Relaxed structures from a DFT study of CH3Cl adsorbed on Rh(111)

They can include metastable forms and reference structures, such as a clean host or a free molecule. Learned potentials proposed many of the starting structures, and made any amorphous part.

A slab (CClH3Rh64), relaxed in rev-vdW-DF2 with the first 32 atoms held:
69
Lattice="10.7803 0 0 -5.3901 9.336 0 0 0 25" pbc="T T F"
Rh 0 1.556 6
Rh 2.695 1.556 6
Rh 5.39 1.556 6
Rh 8.085 1.556 6
Rh -1.347 3.89 6
Rh 1.347 3.89 6
Rh 4.043 3.89 6
Rh 6.738 3.89 6
Rh -2.695 6.224 6
Rh 0 6.224 6
Rh 2.695 6.224 6
Rh 5.39 6.224 6
Rh -4.043 8.558 6
Rh -1.348 8.558 6
Rh 1.348 8.558 6
Rh 4.043 8.558 6
Rh 1.347 0.778 8.2
Rh 4.043 0.778 8.2
Rh 6.738 0.778 8.2
Rh 9.433 0.778 8.2
Rh 0 3.112 8.2
Rh 2.695 3.112 8.2
Rh 5.39 3.112 8.2
Rh 8.085 3.112 8.2
Rh -1.347 5.446 8.2
Rh 1.347 5.446 8.2
Rh 4.043 5.446 8.2
Rh 6.738 5.446 8.2
Rh -2.695 7.78 8.2
Rh 0 7.78 8.2
Rh 2.695 7.78 8.2
Rh 5.39 7.78 8.2
Rh -0.004 0.005 10.364
Rh 2.689 0.012 10.381
Rh 5.382 0.005 10.364
Rh 8.08 0.003 10.366
Rh -1.35 2.337 10.364
Rh 1.348 2.334 10.383
Rh 4.029 2.333 10.384
Rh 6.729 2.338 10.364
Rh -0.004 4.669 10.363
Rh 2.69 4.668 10.364
Rh 5.383 4.67 10.363
Rh 8.08 4.671 10.364
Rh -1.354 7.006 10.362
Rh 1.342 7.006 10.365
Rh 4.036 7.006 10.366
Rh 6.733 7.006 10.362
Rh -0.027 1.558 12.529
Rh 5.402 1.559 12.528
Rh 8.077 1.562 12.531
Rh -1.358 3.897 12.531
Rh 1.33 3.914 12.527
Rh 4.043 3.91 12.524
Rh 6.732 3.897 12.531
Rh -2.703 6.228 12.531
Rh -0.009 6.229 12.53
Rh 2.687 6.231 12.533
Rh 5.383 6.23 12.532
Rh -4.06 8.55 12.521
Rh -1.344 8.547 12.523
Rh 1.342 8.562 12.533
Rh 4.033 8.561 12.533
Rh 2.689 1.559 12.619
Cl 2.657 1.735 15.057
H -1.576 9.021 15.436
H -3.372 8.813 15.485
C 2.866 0.092 15.807
H 2.877 0.249 16.89

A slab (CClH3Rh64), relaxed in rev-vdW-DF2 with the first 32 atoms held:
69
Lattice="10.7803 0 0 -5.3901 9.336 0 0 0 25" pbc="T T F"
Rh 0 1.556 6
Rh 2.695 1.556 6
Rh 5.39 1.556 6
Rh 8.085 1.556 6
Rh -1.347 3.89 6
Rh 1.347 3.89 6
Rh 4.043 3.89 6
Rh 6.738 3.89 6
Rh -2.695 6.224 6
Rh 0 6.224 6
Rh 2.695 6.224 6
Rh 5.39 6.224 6
Rh -4.043 8.558 6
Rh -1.348 8.558 6
Rh 1.348 8.558 6
Rh 4.043 8.558 6
Rh 1.347 0.778 8.2
Rh 4.043 0.778 8.2
Rh 6.738 0.778 8.2
Rh 9.433 0.778 8.2
Rh 0 3.112 8.2
Rh 2.695 3.112 8.2
Rh 5.39 3.112 8.2
Rh 8.085 3.112 8.2
Rh -1.347 5.446 8.2
Rh 1.347 5.446 8.2
Rh 4.043 5.446 8.2
Rh 6.738 5.446 8.2
Rh -2.695 7.78 8.2
Rh 0 7.78 8.2
Rh 2.695 7.78 8.2
Rh 5.39 7.78 8.2
Rh 2.687 0.004 10.363
Rh 5.387 0.003 10.363
Rh 8.083 0.001 10.38
Rh 1.34 2.335 10.364
Rh 4.037 2.337 10.365
Rh 6.734 2.335 10.363
Rh 9.427 2.335 10.364
Rh -0.006 4.671 10.366
Rh 2.691 4.674 10.364
Rh 5.383 4.673 10.363
Rh 8.08 4.671 10.365
Rh -1.353 7.005 10.365
Rh 1.344 7.006 10.364
Rh 4.036 7.015 10.384
Rh 6.73 7.006 10.361
Rh 5.375 9.335 10.384
Rh -0.001 1.574 12.526
Rh 2.689 1.562 12.532
Rh 5.38 1.562 12.532
Rh 8.069 1.578 12.527
Rh -1.355 3.897 12.532
Rh 1.34 3.894 12.532
Rh 4.035 3.892 12.532
Rh 6.729 3.894 12.53
Rh -2.701 6.227 12.532
Rh -0.01 6.227 12.532
Rh 2.679 6.215 12.526
Rh 5.393 6.211 12.523
Rh -4.03 8.562 12.523
Rh -1.355 8.563 12.53
Rh 1.321 8.561 12.527
Rh 4.042 8.558 12.623
Cl 3.879 8.648 15.058
H 5.324 6.798 15.474
H -4.568 8.373 15.467
C 5.32 7.839 15.814
H 5.184 7.921 16.897

A slab (CClH3Rh64), relaxed in rev-vdW-DF2 with the first 32 atoms held:
69
Lattice="10.7803 0 0 -5.3901 9.336 0 0 0 25" pbc="T T F"
Rh 0 1.556 6
Rh 2.695 1.556 6
Rh 5.39 1.556 6
Rh 8.085 1.556 6
Rh -1.347 3.89 6
Rh 1.347 3.89 6
Rh 4.043 3.89 6
Rh 6.738 3.89 6
Rh -2.695 6.224 6
Rh 0 6.224 6
Rh 2.695 6.224 6
Rh 5.39 6.224 6
Rh -4.043 8.558 6
Rh -1.348 8.558 6
Rh 1.348 8.558 6
Rh 4.043 8.558 6
Rh 1.347 0.778 8.2
Rh 4.043 0.778 8.2
Rh 6.738 0.778 8.2
Rh 9.433 0.778 8.2
Rh 0 3.112 8.2
Rh 2.695 3.112 8.2
Rh 5.39 3.112 8.2
Rh 8.085 3.112 8.2
Rh -1.347 5.446 8.2
Rh 1.347 5.446 8.2
Rh 4.043 5.446 8.2
Rh 6.738 5.446 8.2
Rh -2.695 7.78 8.2
Rh 0 7.78 8.2
Rh 2.695 7.78 8.2
Rh 5.39 7.78 8.2
Rh 2.693 0.003 10.364
Rh 5.388 0.001 10.38
Rh 10.773 0.004 10.363
Rh 1.342 2.337 10.365
Rh 4.039 2.335 10.363
Rh 6.732 2.335 10.364
Rh 9.425 2.335 10.364
Rh -0.004 4.674 10.364
Rh 2.688 4.673 10.363
Rh 5.385 4.672 10.365
Rh 8.079 4.672 10.366
Rh -1.351 7.006 10.364
Rh 1.341 7.015 10.383
Rh 4.035 7.007 10.362
Rh 6.732 7.005 10.365
Rh 2.68 9.334 10.385
Rh -0.006 1.562 12.532
Rh 2.685 1.562 12.532
Rh 5.374 1.578 12.527
Rh 8.085 1.574 12.526
Rh -1.355 3.895 12.532
Rh 1.34 3.893 12.532
Rh 4.034 3.893 12.53
Rh 6.73 3.897 12.532
Rh -2.705 6.227 12.532
Rh -0.016 6.216 12.525
Rh 2.698 6.211 12.523
Rh 5.384 6.227 12.532
Rh -4.05 8.563 12.53
Rh -1.374 8.561 12.528
Rh 4.055 8.561 12.524
Rh 1.348 8.559 12.623
Cl 1.199 8.661 15.059
H 2.305 6.581 15.424
H 3.442 7.986 15.508
C 2.464 7.595 15.81
H 2.311 7.653 16.892

A slab (CClH3Rh64), relaxed in rev-vdW-DF2 with the first 32 atoms held:
69
Lattice="10.7803 0 0 -5.3901 9.336 0 0 0 25" pbc="T T F"
Rh 0 1.556 6
Rh 2.695 1.556 6
Rh 5.39 1.556 6
Rh 8.085 1.556 6
Rh -1.347 3.89 6
Rh 1.347 3.89 6
Rh 4.043 3.89 6
Rh 6.738 3.89 6
Rh -2.695 6.224 6
Rh 0 6.224 6
Rh 2.695 6.224 6
Rh 5.39 6.224 6
Rh -4.043 8.558 6
Rh -1.348 8.558 6
Rh 1.348 8.558 6
Rh 4.043 8.558 6
Rh 1.347 0.778 8.2
Rh 4.043 0.778 8.2
Rh 6.738 0.778 8.2
Rh 9.433 0.778 8.2
Rh 0 3.112 8.2
Rh 2.695 3.112 8.2
Rh 5.39 3.112 8.2
Rh 8.085 3.112 8.2
Rh -1.347 5.446 8.2
Rh 1.347 5.446 8.2
Rh 4.043 5.446 8.2
Rh 6.738 5.446 8.2
Rh -2.695 7.78 8.2
Rh 0 7.78 8.2
Rh 2.695 7.78 8.2
Rh 5.39 7.78 8.2
Rh 2.69 0.001 10.364
Rh 5.383 0.001 10.364
Rh 8.08 0.003 10.364
Rh 10.776 0.002 10.362
Rh 1.342 2.338 10.365
Rh 4.037 2.338 10.366
Rh 6.733 2.34 10.364
Rh 9.426 2.339 10.364
Rh -2.701 4.679 10.383
Rh -0.009 4.673 10.364
Rh 2.689 4.671 10.365
Rh 5.387 4.672 10.364
Rh -4.042 7.001 10.381
Rh -1.361 7.001 10.384
Rh 1.34 7.005 10.364
Rh 4.039 7.005 10.362
Rh -0.009 1.56 12.53
Rh 2.688 1.563 12.533
Rh 5.382 1.561 12.532
Rh 8.077 1.558 12.532
Rh -1.344 3.877 12.527
Rh 1.342 3.893 12.534
Rh 4.033 3.893 12.533
Rh 6.72 3.883 12.526
Rh 0.013 6.228 12.527
Rh 2.688 6.23 12.53
Rh 5.363 6.227 12.524
Rh -4.058 8.581 12.523
Rh -1.349 8.578 12.525
Rh 1.342 8.564 12.532
Rh 4.033 8.563 12.531
Rh -2.702 6.229 12.62
Cl -2.574 6.147 15.059
H -3.781 8.171 15.423
H 5.929 6.714 15.486
C -3.897 7.149 15.802
H -3.753 7.09 16.885

A slab (CClH3Rh64), relaxed in rev-vdW-DF2 with the first 32 atoms held:
69
Lattice="10.7803 0 0 -5.3901 9.336 0 0 0 25" pbc="T T F"
Rh 0 1.556 6
Rh 2.695 1.556 6
Rh 5.39 1.556 6
Rh 8.085 1.556 6
Rh -1.347 3.89 6
Rh 1.347 3.89 6
Rh 4.043 3.89 6
Rh 6.738 3.89 6
Rh -2.695 6.224 6
Rh 0 6.224 6
Rh 2.695 6.224 6
Rh 5.39 6.224 6
Rh -4.043 8.558 6
Rh -1.348 8.558 6
Rh 1.348 8.558 6
Rh 4.043 8.558 6
Rh 1.347 0.778 8.2
Rh 4.043 0.778 8.2
Rh 6.738 0.778 8.2
Rh 9.433 0.778 8.2
Rh 0 3.112 8.2
Rh 2.695 3.112 8.2
Rh 5.39 3.112 8.2
Rh 8.085 3.112 8.2
Rh -1.347 5.446 8.2
Rh 1.347 5.446 8.2
Rh 4.043 5.446 8.2
Rh 6.738 5.446 8.2
Rh -2.695 7.78 8.2
Rh 0 7.78 8.2
Rh 2.695 7.78 8.2
Rh 5.39 7.78 8.2
Rh 2.691 0.001 10.362
Rh 5.385 0.001 10.364
Rh 8.078 0.001 10.364
Rh 10.775 0.003 10.364
Rh 1.341 2.339 10.364
Rh 4.037 2.338 10.365
Rh 6.731 2.337 10.366
Rh 9.428 2.339 10.364
Rh -2.698 4.672 10.364
Rh -0.006 4.679 10.384
Rh 2.686 4.673 10.364
Rh 5.384 4.671 10.365
Rh -1.347 7.002 10.381
Rh 1.335 7.001 10.384
Rh 4.035 7.005 10.364
Rh 6.734 7.005 10.362
Rh -0.008 1.558 12.532
Rh 2.687 1.56 12.53
Rh 5.383 1.563 12.533
Rh 8.078 1.561 12.532
Rh -1.365 3.882 12.526
Rh 1.351 3.877 12.527
Rh 4.037 3.893 12.534
Rh 6.728 3.893 12.533
Rh -2.723 6.226 12.524
Rh 2.708 6.228 12.527
Rh 5.383 6.23 12.53
Rh -4.052 8.563 12.531
Rh -1.363 8.581 12.524
Rh 1.345 8.577 12.526
Rh 4.037 8.564 12.532
Rh -0.007 6.228 12.62
Cl 0.132 6.156 15.058
H -2.215 6.346 15.434
H -1.381 7.95 15.481
C -1.347 6.903 15.804
H -1.225 6.808 16.887
